Relaxed surfaces of Ca3Pt2In (Fd-3m)

Miller indices refer to the conventional cell with roughly a = 13.2 Å. A slab's termination, or an adsorbate's site, needn't be the most stable one. Unless it was free, the lattice is the bulk crystal's, which may come from another functional.

A (111) slab (48 Ca, 16 In and 32 Pt atoms, net moment 4.6 μB), relaxed in r2SCAN:
96
Lattice="9.3196 0 0 0 16.142 0 0 0 30.2388" pbc="T T F"
Ca 4.908 15.816 7.935
Ca 9.071 15.816 7.935
Ca 2.33 4.461 8.002
Ca 4.903 8.201 8.128
Ca 9.076 8.201 8.128
Ca 6.99 11.768 8.125
In 2.33 1.371 8.185
Pt 2.33 6.883 9.488
Pt 6.99 14.646 9.517
Pt 2.33 15.282 9.693
Ca 6.99 1.822 9.82
Ca 2.33 9.89 9.822
Pt 0.547 2.459 9.859
Pt 4.113 2.459 9.859
Ca 5.127 5.21 9.896
Ca 8.852 5.21 9.896
Ca 0.388 13.088 9.889
Ca 4.272 13.088 9.889
Pt 6.99 7.649 10.077
Pt 5.431 10.267 10.062
Pt 8.548 10.267 10.062
In 4.748 16.082 11.196
In 9.232 16.082 11.196
In 2.33 4.247 11.275
In 0.34 7.89 11.332
In 4.32 7.89 11.332
In 6.99 12.377 11.32
Pt 2.33 1.373 12.22
Pt 6.99 9.415 12.449
Ca 2.33 14.322 12.525
Ca 5.098 2.948 12.586
Ca 8.881 2.948 12.586
Ca 6.99 6.291 12.634
Ca 0.404 10.963 12.603
Ca 4.256 10.963 12.603
Pt 6.99 0.612 12.935
Pt 5.232 13.836 12.939
Pt 8.747 13.836 12.939
Pt 0.629 5.7 13.055
Pt 4.031 5.7 13.055
Pt 2.33 8.733 13.08
Ca 0.436 0.267 14.433
Ca 4.224 0.267 14.433
Ca 2.33 3.52 14.504
Ca 5.091 8.301 14.545
Ca 8.889 8.301 14.545
Ca 6.99 11.611 14.475
In 6.99 14.813 15.061
In 2.33 6.71 15.178
Ca 6.99 1.86 15.735
Ca 0.431 13.221 15.694
Ca 4.229 13.221 15.694
Ca 5.096 5.114 15.806
Ca 8.883 5.114 15.806
Ca 2.33 9.912 15.764
Pt 6.99 12.79 17.159
Pt 5.289 15.822 17.183
Pt 8.691 15.822 17.183
Pt 2.33 4.769 17.303
Pt 0.573 7.687 17.3
Pt 4.087 7.687 17.3
Ca 5.064 10.559 17.636
Ca 8.916 10.559 17.636
Ca 2.33 15.232 17.605
Ca 0.439 2.433 17.653
Ca 4.221 2.433 17.653
Ca 6.99 7.201 17.714
Pt 2.33 12.107 17.79
Pt 6.99 4.007 18.019
In 2.33 9.146 18.919
In 4.999 13.632 18.907
In 8.98 13.632 18.907
In 6.99 1.134 18.964
In 0.088 5.441 19.043
In 4.572 5.441 19.043
Pt 0.771 11.256 20.177
Pt 3.888 11.256 20.177
Pt 2.33 13.874 20.161
Ca 0.468 0.171 20.343
Ca 4.192 0.171 20.343
Ca 5.047 8.434 20.35
Ca 8.932 8.434 20.35
Pt 5.206 2.922 20.38
Pt 8.773 2.922 20.38
Ca 2.33 3.559 20.419
Ca 6.99 11.633 20.417
Pt 6.99 6.241 20.546
Pt 2.33 6.877 20.721
Pt 6.99 14.639 20.751
In 6.99 4.01 22.054
Ca 2.33 9.755 22.114
Ca 0.244 13.322 22.111
Ca 4.416 13.322 22.111
Ca 6.99 0.92 22.236
Ca 0.248 5.707 22.304
Ca 4.411 5.707 22.304

A (111) slab (24 Ca, 8 In and 16 Pt atoms, net moment 2.4 μB), relaxed in r2SCAN with the first 21 atoms held:
48
Lattice="9.3196 0 0 -4.6598 8.071 0 0 0 29.6335" pbc="T T F"
Pt 6.99 1.345 12.4
Ca 0.424 2.935 12.612
Ca 4.236 2.935 12.612
Ca 2.33 6.237 12.612
Pt 2.33 0.575 12.945
Pt -0.667 5.766 12.945
Pt 5.327 5.766 12.945
Ca 5.083 0.245 14.514
Ca 8.896 0.245 14.514
Ca 6.99 3.546 14.514
In -2.33 6.726 15.119
Ca 2.33 1.834 15.725
Ca 0.424 5.136 15.725
Ca 4.236 5.136 15.725
Pt -2.33 4.805 17.294
Pt -3.993 7.686 17.294
Pt -0.667 7.686 17.294
Ca -0.424 2.446 17.627
Ca 5.083 2.446 17.627
Ca 2.33 7.215 17.627
Pt 2.33 4.036 17.838
Ca -2.33 4.384 8.017
Ca -4.358 7.897 8.017
Ca -0.302 7.897 8.017
In 6.99 1.345 8.125
Pt -2.33 6.726 9.695
Ca 2.33 1.844 9.939
Pt -0.553 2.371 9.864
Pt 5.213 2.371 9.864
Ca 0.432 5.131 9.939
Ca 4.227 5.131 9.939
Pt 2.33 7.364 9.864
In -2.33 4.126 11.292
In -4.581 8.026 11.292
In -0.079 8.026 11.292
In 2.33 1.047 18.98
In -0.258 5.53 18.98
In 4.918 5.53 18.98
Pt 0.756 3.127 20.215
Pt 3.904 3.127 20.215
Pt 2.33 5.853 20.215
Ca 5.077 0.241 20.394
Ca 8.902 0.241 20.394
Ca 6.99 3.553 20.394
Pt -2.33 6.726 20.754
Ca 2.33 1.629 22.147
Ca 0.246 5.239 22.147
Ca 4.414 5.239 22.147

A (331) slab (48 Ca, 16 In and 32 Pt atoms, net moment 4.9 μB), relaxed in r2SCAN with the first 43 atoms held:
96
Lattice="9.3196 0 0 4.6598 20.3116 0 0 0 28.4203" pbc="T T F"
Ca 2.33 2.09 11.839
Pt 11.65 15.044 11.865
Pt 6.99 8.324 12.079
In 6.99 11.225 12.08
Pt 6.99 14.126 12.081
Ca 6.99 0.048 12.32
Pt 2.33 7.406 12.295
Ca 4.236 9.718 12.87
Ca 9.743 9.718 12.87
Pt 9.986 17.715 12.944
Pt 13.313 17.715 12.944
Ca 6.99 17.153 13.076
Ca 5.083 3.11 13.557
Ca 8.896 3.11 13.557
In 2.33 4.811 13.592
Ca 5.083 6.511 13.626
Ca 8.896 6.511 13.626
In 4.66 14.966 13.592
In 9.32 14.966 13.592
Ca 11.65 12.78 14.107
Pt 5.327 12.218 14.239
Pt 8.653 12.218 14.239
Ca 5.083 20.214 14.313
Ca 8.896 20.214 14.313
Pt 2.33 2.215 14.888
Ca 6.99 9.573 14.863
Pt 6.99 1.298 15.105
Pt 11.65 15.807 15.102
In 11.65 18.708 15.103
Ca 2.33 7.532 15.344
Pt 6.99 14.889 15.319
Ca 5.083 17.202 15.894
Ca 8.896 17.202 15.894
Pt 3.993 4.886 15.968
Pt 9.986 4.886 15.968
Ca 6.99 4.325 16.1
In 4.66 2.138 16.615
In 9.32 2.138 16.615
Ca 4.236 10.593 16.581
Ca 9.743 10.593 16.581
In 6.99 12.294 16.615
Ca 4.236 13.995 16.65
Ca 9.743 13.995 16.65
Ca 4.859 9.099 7.609
Ca 9.12 9.099 7.609
Ca 4.98 5.706 7.892
Ca 8.999 5.706 7.892
Pt 2.33 7.281 8.452
Pt 6.99 7.599 9.006
Ca 6.99 12.107 8.997
In 2.33 4.617 9.345
Pt 2.33 0.982 9.373
Ca 5.033 2.314 9.597
Ca 8.946 2.314 9.597
Pt 11.65 20.259 9.641
Ca 2.33 9.778 9.938
Pt 5.312 10.097 10.203
Pt 8.667 10.097 10.203
Ca 5.11 19.371 10.438
Ca 8.87 19.371 10.438
In 4.46 7.414 10.49
In 9.519 7.414 10.49
Ca 5.012 15.814 10.544
Ca 8.967 15.814 10.544
In 11.65 17.608 10.708
Ca 6.99 5.362 10.902
Pt 4.177 4.682 11.297
Pt 9.802 4.682 11.297
Ca 4.248 12.701 11.276
Ca 9.732 12.701 11.276
Pt 9.861 19.715 17.077
Pt 13.438 19.715 17.077
Ca 6.99 20.28 17.236
Ca 5.151 7.362 17.318
Ca 8.828 7.362 17.318
Ca 11.65 17.079 17.941
In 2.33 5.734 18.024
Pt 6.99 9.682 17.984
Pt 2.33 8.762 18.173
Pt 6.99 2.256 18.298
Pt 5.22 12.167 18.709
Pt 8.76 12.167 18.709
Pt 2.33 2.874 18.764
Ca 6.99 14.543 18.806
Ca 5.07 4.394 18.978
Ca 8.91 4.394 18.978
In 11.65 19.966 19.06
Ca 11.65 12.057 19.372
In 4.628 9.639 19.628
In 9.351 9.639 19.628
Ca 0.268 1.162 19.774
Ca 4.392 1.162 19.774
Pt 4.037 6.959 19.869
Pt 9.942 6.959 19.869
Ca 6.99 7.455 20.416
Ca 2.33 4.932 21.104

A (511) slab (60 Ca, 20 In and 40 Pt atoms, net moment 4.9 μB), relaxed in r2SCAN with the first 38 atoms held:
120
Lattice="9.3196 0 0 -4.6598 24.213 0 0 0 27.3405" pbc="T T F"
Pt 6.99 1.729 11.314
Ca 0.424 6.767 11.516
Ca 4.236 6.767 11.516
Pt -0.667 14.477 11.495
Pt 5.327 14.477 11.495
Ca 6.99 4.769 11.574
Ca 2.33 9.579 11.69
Pt 2.33 1.472 12.221
Ca 0.424 21.115 12.151
Ca 4.236 21.115 12.151
In -2.33 16.59 12.583
Pt 6.99 7.496 12.945
Ca 0.424 12.066 13.015
Ca 4.236 12.066 13.015
Ca 2.33 23.602 13.476
Ca -0.424 2.201 13.649
Ca 5.083 2.201 13.649
Ca 2.33 4.199 13.592
Pt -0.667 18.704 13.671
Pt 5.327 18.704 13.671
Pt 2.33 7.239 13.852
In 0 8.968 13.851
In 4.66 8.968 13.851
Pt 6.99 10.696 13.85
In -2.33 21.074 13.851
Pt -3.993 23.445 14.032
Pt -0.667 23.445 14.032
Ca -2.33 13.737 14.11
Ca 0.424 15.734 14.053
Ca 4.236 15.734 14.053
Ca 2.33 18.547 14.226
Ca -0.424 5.87 14.687
Ca 5.083 5.87 14.687
Pt 2.33 10.44 14.758
In 2.33 1.345 15.119
Pt -2.33 16.464 15.481
Ca 0.424 21.033 15.552
Ca 4.236 21.033 15.552
In 2.33 23.621 7.559
Ca -0.316 18.081 7.76
Ca 4.976 18.081 7.76
Ca 2.33 5.119 8.338
Ca 0.345 8.151 8.373
Ca 4.315 8.151 8.373
Pt 2.33 14.295 8.411
Ca 6.99 10.629 8.454
In 6.99 3.086 8.648
In -0.312 15.093 8.77
In 4.972 15.093 8.77
Ca 2.33 0.849 8.897
Pt 2.33 17.058 8.902
Ca -0.339 22.224 8.861
Ca 4.999 22.224 8.861
Pt 5.29 0.855 8.994
Pt 8.689 0.855 8.994
Pt -0.707 5.48 9.199
Pt 5.367 5.48 9.199
Ca 2.33 19.99 9.209
Pt -2.33 13.358 9.33
Ca 0.51 12.16 9.396
Ca 4.15 12.16 9.396
Pt -2.33 16.9 9.522
In 6.99 7.695 10.127
Pt 2.33 22.71 10.429
Ca 0.397 3.101 10.488
Ca 4.263 3.101 10.488
Pt -0.434 9.686 10.738
Pt 5.094 9.686 10.738
Ca -2.33 19.52 10.824
Ca 2.33 14.624 11.078
Ca 0.362 17.429 11.073
Ca 4.298 17.429 11.073
Pt -2.33 22.425 11.065
In 6.99 11.709 11.395
In -4.544 24.183 11.399
In -0.116 24.183 11.399
Pt 0.73 3.483 16.108
Pt 3.93 3.483 16.108
Ca 2.33 13.177 16.074
Ca 6.99 8.334 16.165
Ca -0.453 11.181 16.197
Ca 5.113 11.181 16.197
Pt 2.33 16.163 16.247
In 2.33 6.25 16.31
In -0.194 18.024 16.298
In 4.853 18.024 16.298
Ca 5.001 0.542 16.614
Ca 8.979 0.542 16.614
Ca 6.99 3.344 16.599
Pt -2.33 19.732 16.93
Pt 0.444 8.271 17.015
Pt 4.216 8.271 17.015
Ca -2.33 22.61 16.972
Ca -0.343 14.916 17.254
Ca 5.003 14.916 17.254
Pt 2.33 19.411 17.255
In 2.33 10.281 17.582
Pt 2.33 0.992 18.252
Ca -0.502 5.792 18.348
Ca 5.162 5.792 18.348
Ca 2.33 22.247 18.334
Pt 2.33 4.597 18.364
Pt 0.71 12.487 18.496
Pt 3.95 12.487 18.496
Pt 0.893 17.136 18.576
Pt 3.767 17.136 18.576
Ca -2.33 17.175 18.697
Pt 6.99 0.912 18.768
In 0.327 2.848 18.868
In 4.333 2.848 18.868
Ca -0.127 19.83 18.967
Ca 4.787 19.83 18.967
Ca 2.33 7.338 19.249
In 2.33 14.785 19.151
Pt 6.99 3.65 19.261
Ca -2.33 12.859 19.333
Ca -0.329 9.829 19.367
Ca 4.989 9.829 19.367
Ca -4.405 24.098 19.98
Ca -0.255 24.098 19.98

A (110) slab (36 Ca, 12 In and 24 Pt atoms, net moment 3.7 μB), relaxed in r2SCAN with the first 24 atoms held:
72
Lattice="9.3196 0 0 0 13.1799 0 0 0 27.3363" pbc="T T F"
Pt 2.33 6.118 12.17
Pt 6.99 7.061 12.17
Ca 5.083 1.647 12.413
Ca 8.896 1.647 12.413
Ca 0.424 11.532 12.413
Ca 4.236 11.532 12.413
In 2.33 3.295 12.837
In 6.99 9.885 12.837
Ca 5.083 4.942 13.26
Ca 8.896 4.942 13.26
Ca 0.424 8.237 13.26
Ca 4.236 8.237 13.26
Pt 2.33 0.471 13.503
Pt 6.99 12.708 13.503
In 0 0 15.166
In 4.66 0 15.166
Ca 6.99 2.246 15.166
Pt 0.667 2.824 15.166
Pt 3.993 2.824 15.166
Ca 2.33 5.541 15.166
Ca 6.99 7.638 15.166
Pt 5.327 10.356 15.166
Pt 8.653 10.356 15.166
Ca 2.33 10.933 15.166
Ca 5.027 5.005 7.683
Ca 8.953 5.005 7.683
Ca 0.367 8.175 7.683
Ca 4.293 8.175 7.683
Pt 2.33 0.666 7.911
Pt 6.99 12.514 7.911
In 2.33 3.465 8.448
In 6.99 9.715 8.448
Ca 5.13 1.611 8.479
Ca 8.849 1.611 8.479
Ca 0.47 11.569 8.479
Ca 4.19 11.569 8.479
Pt 2.33 6.284 8.718
Pt 6.99 6.896 8.718
Ca 6.99 4.328 10.43
Ca 2.33 8.852 10.43
Pt 0.533 3.724 10.518
Pt 4.126 3.724 10.518
In 0 6.59 10.488
In 4.66 6.59 10.488
Pt 5.193 9.456 10.518
Pt 8.786 9.456 10.518
Ca 2.33 1.044 10.589
Ca 6.99 12.136 10.589
Ca 5.157 4.924 17.048
Ca 8.823 4.924 17.048
Ca 0.497 8.256 17.048
Ca 4.163 8.256 17.048
Pt 2.33 0.426 17.109
Pt 6.99 12.754 17.109
In 2.33 3.239 17.37
In 6.99 9.941 17.37
Ca 5.095 1.636 18.002
Ca 8.885 1.636 18.002
Ca 0.435 11.544 18.002
Ca 4.225 11.544 18.002
Pt 2.33 6.122 18.221
Pt 6.99 7.057 18.221
Pt 0.618 3.937 19.446
Pt 4.042 3.937 19.446
Pt 5.278 9.243 19.446
Pt 8.702 9.243 19.446
In 0 6.59 19.803
In 4.66 6.59 19.803
Ca 2.33 1.653 20.133
Ca 6.99 4.263 20.101
Ca 2.33 8.917 20.101
Ca 6.99 11.526 20.133

A (311) slab (36 Ca, 12 In and 24 Pt atoms, net moment 3.3 μB), relaxed in r2SCAN with the first 30 atoms held:
72
Lattice="9.3196 0 0 -4.6598 15.4548 0 0 0 26.7677" pbc="T T F"
Pt -3.993 14.251 11.2
Pt -0.667 14.251 11.2
Ca -0.424 1.788 11.31
Ca 5.083 1.788 11.31
Pt 6.99 7.127 11.484
Ca 2.33 3.768 11.581
Pt 2.33 6.724 12.337
Ca 0.424 11.623 12.303
Ca 4.236 11.623 12.303
In 2.33 0.702 12.62
In 0 8.43 12.62
In 4.66 8.43 12.62
Ca -0.424 5.237 12.936
Ca 5.083 5.237 12.936
Pt -2.33 10.135 12.902
Ca -2.33 13.092 13.658
Pt 2.33 9.733 13.755
Ca 0.424 15.072 13.929
Ca 4.236 15.072 13.929
Pt 0.667 2.609 14.039
Pt 3.993 2.609 14.039
Ca 6.99 2.363 14.561
In 2.33 4.917 14.606
Ca 6.99 7.472 14.652
Pt 0.667 7.226 15.173
Pt 3.993 7.226 15.173
Ca -0.424 10.218 15.284
Ca 5.083 10.218 15.284
Pt 2.33 0.102 15.458
Ca 2.33 12.198 15.555
Ca -2.33 10.725 7.675
Pt 2.33 14.51 8.119
Ca 0.374 2.965 8.19
Ca 4.285 2.965 8.19
Pt -2.33 13.419 8.555
In -4.35 15.295 8.639
In -0.31 15.295 8.639
Ca 0.469 12.298 8.764
Ca 4.191 12.298 8.764
In -2.33 7.981 8.964
Pt 6.99 1.729 9.073
Pt 2.33 1.443 9.756
Ca 6.99 4.604 9.833
Ca 0.45 6.75 9.896
Ca 4.21 6.75 9.896
Pt -0.534 9.739 10.091
Pt 5.194 9.739 10.091
Ca 2.33 9.48 10.523
In -2.33 11.854 10.685
Ca 2.33 14.448 10.795
Pt 2.33 15.104 16.189
Ca -0.474 4.667 16.345
Ca 5.134 4.667 16.345
In 0.292 1.582 16.546
In 4.368 1.582 16.546
In 2.33 9.119 16.523
Ca -0.362 13.783 16.997
Ca 5.022 13.783 16.997
Pt 6.99 2.468 17.449
Pt 2.33 3.216 17.635
Ca 2.33 6.012 17.664
Pt 0.663 11.101 17.77
Pt 3.997 11.101 17.77
Ca -0.371 8.244 18
Ca 5.031 8.244 18
Pt 5.54 0.309 18.636
Pt 8.439 0.309 18.636
Ca -2.33 11.268 18.607
In 2.33 13.329 18.767
Ca 2.33 0.473 18.892
Ca -0.189 3.033 19.366
Ca 4.848 3.033 19.366

A (211) slab (48 Ca, 16 In and 32 Pt atoms, net moment 3.3 μB), relaxed in r2SCAN with the first 45 atoms held:
96
Lattice="9.3196 0 0 0 22.8283 0 0 0 27.8601" pbc="T T F"
Pt 5.327 5.979 11.65
Pt 8.653 5.979 11.65
Ca 5.083 13.922 11.79
Ca 8.896 13.922 11.79
Ca 5.083 19.629 11.79
Ca 8.896 19.629 11.79
In 0 0 12.035
In 4.66 0 12.035
Ca 0.424 3.199 12.279
Ca 4.236 3.199 12.279
Ca 0.424 8.906 12.279
Ca 4.236 8.906 12.279
Pt 0.667 16.849 12.42
Pt 3.993 16.849 12.42
Pt 6.99 1.63 12.61
Ca 6.99 10.809 12.891
Ca 6.99 16.516 12.891
Pt 2.33 1.086 13.38
In 6.99 7.609 13.38
Pt 2.33 14.133 13.38
In 2.33 19.024 13.38
Ca 6.99 4.41 13.869
Ca 6.99 21.531 13.869
Pt 6.99 13.589 14.15
Pt 0.667 21.198 14.34
Pt 3.993 21.198 14.34
Ca 0.424 6.312 14.48
Ca 4.236 6.312 14.48
Ca 0.424 12.019 14.48
Ca 4.236 12.019 14.48
In 0 15.219 14.725
In 4.66 15.219 14.725
Ca 5.083 1.297 14.969
Ca 8.896 1.297 14.969
Ca 5.083 18.418 14.969
Ca 8.896 18.418 14.969
Pt 5.327 9.24 15.11
Pt 8.653 9.24 15.11
Pt 2.33 16.849 15.3
Ca 2.33 3.199 15.581
Ca 2.33 8.906 15.581
In 2.33 0 16.07
Pt 6.99 6.524 16.07
In 6.99 11.414 16.07
Pt 6.99 16.305 16.07
Ca 6.99 2.253 7.788
Pt 6.99 5.279 8.468
Pt 2.33 6.702 8.62
Ca 0.447 4.316 8.744
Ca 4.213 4.316 8.744
Ca 4.839 21.8 8.983
Ca 9.14 21.8 8.983
In 5.123 7.241 9.243
In 8.857 7.241 9.243
Ca 4.991 10.43 9.345
Ca 8.988 10.43 9.345
Pt 5.22 1.724 9.945
Pt 8.759 1.724 9.945
Pt 2.33 9.163 10.041
Ca 2.33 1.179 10.084
Ca 2.33 18.275 10.184
In 6.99 3.825 10.678
Pt 6.99 8.784 10.691
Pt 2.33 21.049 10.825
In 2.33 15.257 10.918
Pt 6.99 21.735 10.954
Ca 2.33 6.201 11.215
Ca 2.33 11.873 11.267
Ca 2.33 19.562 16.469
Pt 2.33 5.954 16.696
Ca 2.33 13.97 16.687
Pt 5.209 13.456 16.919
Pt 8.771 13.456 16.919
Ca 5.02 4.502 17.257
Ca 8.959 4.502 17.257
Ca 5.021 21.629 17.256
Ca 8.958 21.629 17.256
In 5 7.81 17.425
In 8.979 7.81 17.425
Pt 0.636 1.729 17.578
Pt 4.024 1.729 17.578
Ca 0.227 16.59 17.682
Ca 4.433 16.59 17.682
Ca 0.448 10.824 17.779
Ca 4.212 10.824 17.779
Ca 6.99 1.705 18.415
In 6.99 14.908 18.352
Pt 2.33 8.528 18.462
In 2.33 3.713 18.927
Pt 6.99 9.274 18.886
Pt 0.888 6.152 19.203
Pt 3.772 6.152 19.203
Ca 6.99 12.036 19.4
Ca 6.99 6.266 19.506
Ca 0.2 8.611 20.478
Ca 4.46 8.611 20.478

A (100) slab (48 Ca, 16 In and 32 Pt atoms, net moment 4.3 μB), relaxed in r2SCAN with the first 36 atoms held:
96
Lattice="9.3196 0 0 0 18.6392 0 0 0 28.1999" pbc="T T F"
Ca 4.66 6.99 11.853
Ca 4.66 16.309 11.853
Ca 2.753 0.424 12.452
Ca 6.566 0.424 12.452
Ca 2.753 4.236 12.452
Ca 6.566 4.236 12.452
Ca 2.753 9.743 12.452
Ca 6.566 9.743 12.452
Ca 2.753 13.556 12.452
Ca 6.566 13.556 12.452
Ca 0 2.33 13.051
Ca 0 11.65 13.051
Pt 0 5.327 13.628
Pt 0 8.653 13.628
Pt 0 14.646 13.628
Pt 0 17.972 13.628
In 2.33 6.99 14.1
In 6.99 6.99 14.1
In 2.33 16.309 14.1
In 6.99 16.309 14.1
Pt 4.66 5.327 14.571
Pt 4.66 8.653 14.571
Pt 4.66 14.646 14.571
Pt 4.66 17.972 14.571
Ca 4.66 2.33 15.148
Ca 4.66 11.65 15.148
Ca 1.906 0.424 15.747
Ca 7.413 0.424 15.747
Ca 1.906 4.236 15.747
Ca 7.413 4.236 15.747
Ca 1.906 9.743 15.747
Ca 7.413 9.743 15.747
Ca 1.906 13.556 15.747
Ca 7.413 13.556 15.747
Ca 0 6.99 16.346
Ca 0 16.309 16.346
In 1.565 2.33 7.719
In 7.754 2.33 7.719
Ca 0 7.329 7.685
Ca 0 15.97 7.685
Pt 0 0.148 8.183
Pt 0 4.512 8.183
Pt 0 10.234 8.587
Pt 0 13.065 8.587
Ca 2.64 5.234 9.014
Ca 6.68 5.234 9.014
Ca 2.593 9.123 9.022
Ca 6.726 9.123 9.022
Ca 2.593 14.176 9.022
Ca 6.726 14.176 9.022
Ca 2.64 18.065 9.014
Ca 6.68 18.065 9.014
Ca 4.66 2.33 9.809
Ca 4.66 11.65 10.169
Pt 1.746 11.65 10.418
Pt 7.574 11.65 10.418
Pt 1.761 2.33 10.475
Pt 7.558 2.33 10.475
In 0 4.877 10.846
In 0 18.422 10.846
In 0 8.943 10.905
In 0 14.356 10.905
Pt 1.878 6.983 11.227
Pt 7.442 6.983 11.227
Pt 1.878 16.316 11.227
Pt 7.442 16.316 11.227
Pt 2.782 6.983 16.973
Pt 6.538 6.983 16.973
Pt 2.782 16.316 16.973
Pt 6.538 16.316 16.973
In 4.66 8.943 17.295
In 4.66 14.356 17.295
In 4.66 4.877 17.354
In 4.66 18.422 17.354
Pt 2.899 2.33 17.725
Pt 6.421 2.33 17.725
Pt 2.914 11.65 17.782
Pt 6.405 11.65 17.782
Ca 0 11.65 18.031
Ca 0 2.33 18.391
Ca 2.02 5.234 19.186
Ca 7.299 5.234 19.186
Ca 2.066 9.123 19.178
Ca 7.253 9.123 19.178
Ca 2.066 14.176 19.178
Ca 7.253 14.176 19.178
Ca 2.02 18.065 19.186
Ca 7.299 18.065 19.186
Pt 4.66 10.234 19.613
Pt 4.66 13.065 19.613
Pt 4.66 0.148 20.017
Pt 4.66 4.512 20.017
In 3.094 2.33 20.481
In 6.225 2.33 20.481
Ca 4.66 7.329 20.515
Ca 4.66 15.97 20.515

A (531) slab (60 Ca, 20 In and 40 Pt atoms, net moment 4.8 μB), relaxed in r2SCAN with the first 52 atoms held:
120
Lattice="16.142 0 0 -2.6903 15.9162 0 0 0 28.2349" pbc="T T F"
Ca 3.791 0.145 11.814
Pt 3.46 3.313 11.752
Pt 1.73 10.426 11.911
Ca 7.582 13.808 11.966
Ca 11.862 0.889 12.219
Ca 6.97 10.48 12.32
Ca 1.101 5.147 12.371
Pt 6.341 4.774 12.547
In 0 8.186 12.548
Pt 9.801 11.597 12.549
Ca -1.101 11.224 12.725
Ca 9.172 5.891 12.776
Ca 4.28 15.482 12.877
Ca 8.56 2.563 13.13
Pt 14.412 5.945 13.184
Ca 15.041 0.31 13.282
Pt 12.682 13.058 13.344
Pt 2.69 7.666 13.501
Ca 2.201 12.898 13.636
In 5.381 2.274 13.662
Ca 5.87 7.565 13.687
In 4.036 10.232 13.662
In 12.107 10.232 13.662
Pt 5.381 12.797 13.822
Ca 11.862 4.238 14.041
Pt 11.531 7.406 13.98
Pt 9.801 14.518 14.139
Ca 2.201 1.984 14.193
Ca 3.791 4.982 14.446
Ca -1.101 14.573 14.548
Ca 9.172 9.24 14.598
Pt 14.412 8.867 14.775
In 8.071 12.278 14.776
Pt 1.73 15.69 14.777
Ca 1.101 9.984 15.003
Ca 6.97 15.317 14.953
Ca 15.041 3.659 15.105
Ca 0.489 6.656 15.358
Pt 6.341 10.038 15.412
Ca 6.97 4.403 15.51
Pt 7.301 1.234 15.572
Pt 10.761 11.759 15.729
Ca 12.963 1.075 15.864
In 13.452 6.366 15.89
Ca 13.941 11.658 15.915
In 4.036 14.325 15.89
In 12.107 14.325 15.89
Pt 0 0.974 16.05
Pt 3.46 11.499 16.207
Ca 3.791 8.33 16.269
Pt 4.42 2.695 16.367
Ca 10.272 6.077 16.421
Ca 7.185 2.943 7.477
Ca 8.481 6.084 7.629
Ca 4.86 7.976 8.321
Pt 9.812 3.652 8.582
Pt 5.732 5.293 8.734
Ca 12.061 7.599 8.663
Ca 2.576 5.204 8.767
In 12.187 2.138 8.883
Ca 3 15.621 9.025
Pt 12.394 4.822 9.343
In 4.613 2.822 9.421
Pt 0.097 15.396 9.376
In 2.598 9.65 9.497
Ca -0.541 9.498 9.599
Ca 9.265 1.104 9.863
Ca 15.032 6.191 9.932
Pt 9.087 15.516 9.878
Pt 9.916 6.17 10.021
Ca 0.907 12.736 10.013
Ca 1.156 1.915 10.252
In 7.834 4.11 10.346
Pt 1.592 7.318 10.415
Pt 14.36 0.661 10.54
Ca 7.085 7.174 10.562
Ca 12.197 11.395 10.628
Ca -2.274 14.504 10.745
Pt 6.53 1.672 10.962
Ca 4.252 11.978 10.964
Pt 13.376 8.838 11.194
Pt 4.725 8.95 11.182
In 4.106 6.153 11.325
Ca 13.912 3.435 11.364
Pt 10.733 3.576 11.412
Ca 10.247 8.826 11.384
In 10.703 14.031 11.524
In 12.238 6.302 11.592
Ca 9.682 2.627 16.746
Ca 11.851 9.094 16.794
Pt 6.36 13.007 16.862
Ca 1.106 13.233 16.928
In 3.057 0.402 17.031
Pt 12.534 3.772 17.07
Ca 7.131 7.711 17.242
Ca 9.231 14.088 17.243
Ca 1.615 3.522 17.393
Pt -1.668 14.306 17.399
Pt 15.228 5.115 17.494
Ca 8.63 10.886 17.661
In 5.454 10.582 17.874
In 6.535 2.053 18.048
Pt 8.205 5.073 18.161
Ca 5.947 15.574 18.209
Pt 11.509 15.74 18.163
In 14.851 2.491 18.289
Ca 5.16 4.92 18.342
Pt 12.285 6.558 18.346
Ca -1.222 7.876 18.272
Pt 1.027 0.958 18.728
Ca 12.329 13.049 18.83
Pt 2.559 15.512 18.791
Ca 3.838 12.956 18.955
In 10.812 4.341 19.205
Ca 11.914 1.312 19.356
Pt 8.984 2.245 19.418
Ca 9.869 7.32 19.608
Ca 3.569 1.894 19.752
Ca -0.183 14.606 19.843
Ca 6.913 0.76 20.923
